Relaxed surfaces of MnSnIr (F-43m)

Miller indices refer to the conventional cell with roughly a = 6.2 Å. A slab's termination, or an adsorbate's site, needn't be the most stable one. Unless it was free, the lattice is the bulk crystal's, which may come from another functional.

A (111) slab (4 Ir, 4 Mn and 4 Sn atoms, net moment 0.4 μB), relaxed in r2SCAN with the first 6 atoms held:
12
Lattice="4.3365 0 0 -2.1682 3.7555 0 0 0 26.7802" pbc="T T F"
Mn 0 2.504 10.707
Ir 0 0 11.666
Sn 2.168 1.252 12.526
Mn 0 0 14.254
Ir 2.168 1.252 15.213
Sn 0 2.504 16.073
Mn 2.168 1.252 7.275
Ir 0 2.504 8.156
Sn 0 0 8.977
Mn 2.168 1.252 17.803
Ir 0 2.504 18.709
Sn 0 0 19.475

A (110) slab (10 Ir, 10 Mn and 10 Sn atoms), relaxed in r2SCAN:
30
Lattice="7.511 0 0 2.5037 7.0941 0 0 0 22.9929" pbc="T T F"
Sn 3.776 0.018 7.119
Sn 1.272 3.565 7.119
Mn 6.151 1.674 7.294
Ir 3.765 2.682 7.262
Mn 3.647 5.221 7.294
Ir 8.772 6.229 7.262
Mn 2.548 1.76 9.321
Ir 7.532 2.694 9.266
Mn 7.555 5.307 9.321
Ir 5.029 6.241 9.266
Sn 0.031 0.019 9.365
Sn 5.039 3.566 9.365
Sn 3.721 0.003 11.496
Mn 6.27 1.758 11.496
Ir 3.742 2.712 11.496
Sn 8.729 3.55 11.496
Mn 3.767 5.305 11.496
Ir 8.75 6.259 11.496
Sn 0.031 0.019 13.628
Sn 5.039 3.566 13.628
Mn 2.548 1.76 13.672
Ir 7.532 2.694 13.727
Mn 7.555 5.307 13.672
Ir 5.029 6.241 13.727
Mn 6.151 1.674 15.699
Ir 3.765 2.682 15.731
Mn 3.647 5.221 15.699
Ir 8.772 6.229 15.731
Sn 3.776 0.018 15.874
Sn 1.272 3.565 15.874

A (331) slab (8 Ir, 8 Mn and 8 Sn atoms), relaxed in r2SCAN with the first 10 atoms held:
24
Lattice="4.3365 0 0 2.1682 9.4606 0 0 0 24.8501" pbc="T T F"
Ir 2.168 6.511 10.346
Mn 4.336 4.963 10.65
Sn 4.336 2.011 11.384
Ir 2.168 0.538 11.754
Mn 2.168 8.451 12.058
Sn 2.168 5.499 12.792
Ir 4.336 4.026 13.162
Mn 2.168 2.479 13.466
Sn 4.336 8.987 14.2
Ir 2.168 7.514 14.57
Sn 4.336 0.998 7.225
Ir 4.336 9.02 7.623
Mn 2.168 7.529 7.909
Sn 2.168 4.487 8.545
Ir 4.336 3.022 8.958
Mn 2.168 1.494 9.257
Sn 4.336 7.995 10.006
Mn 4.336 5.971 14.876
Sn 4.336 3.01 15.58
Ir 2.168 1.567 15.949
Mn 4.336 0.105 16.154
Sn 2.168 6.401 16.959
Ir 4.336 4.97 17.305
Mn 2.168 3.523 17.539

A (211) slab (18 Ir, 18 Mn and 18 Sn atoms, net moment 0.7 μB), relaxed in r2SCAN with the first 18 atoms held:
54
Lattice="4.3365 0 0 0 21.2822 0 0 0 26.8383" pbc="T T F"
Sn 0 0.006 12.167
Ir 0 2.693 12.167
Mn 0 5.281 12.167
Sn 0 10.647 12.167
Ir 0 13.335 12.167
Mn 0 15.922 12.167
Mn 2.168 1.734 13.419
Sn 2.168 7.1 13.419
Ir 2.168 9.788 13.419
Mn 2.168 12.375 13.419
Sn 2.168 17.741 13.419
Ir 2.168 20.429 13.419
Sn 0 3.553 14.671
Ir 0 6.24 14.671
Mn 0 8.828 14.671
Sn 0 14.194 14.671
Ir 0 16.882 14.671
Mn 0 19.469 14.671
Sn 0 3.51 7.303
Ir 0 6.055 7.25
Mn 2.168 5.305 8.366
Ir 2.168 2.604 8.475
Ir 2.168 13.197 8.495
Sn 2.168 21.249 8.481
Sn 2.168 10.656 8.575
Sn 0 7.086 9.592
Mn 0 12.433 9.614
Mn 0 1.708 9.713
Ir 0 9.732 9.725
Sn 0 17.741 9.726
Ir 0 20.393 9.703
Sn 2.168 14.197 10.85
Sn 2.168 3.563 10.9
Ir 2.168 6.252 10.918
Ir 2.168 16.869 10.946
Mn 2.168 19.469 10.943
Mn 2.168 8.812 10.954
Mn 2.168 15.951 15.767
Ir 2.168 2.619 15.871
Mn 2.168 5.17 15.948
Sn 2.168 21.222 15.942
Sn 2.168 10.719 15.967
Mn 2.168 7.942 16.218
Ir 2.168 13.378 16.155
Mn 0 1.63 16.967
Ir 0 9.481 16.993
Mn 0 12.169 17.241
Sn 0 17.712 17.221
Ir 0 20.364 17.166
Sn 0 6.712 17.447
Mn 0 14.948 17.404
Ir 2.168 16.511 18.18
Mn 2.168 19.244 18.226
Sn 2.168 13.882 18.882
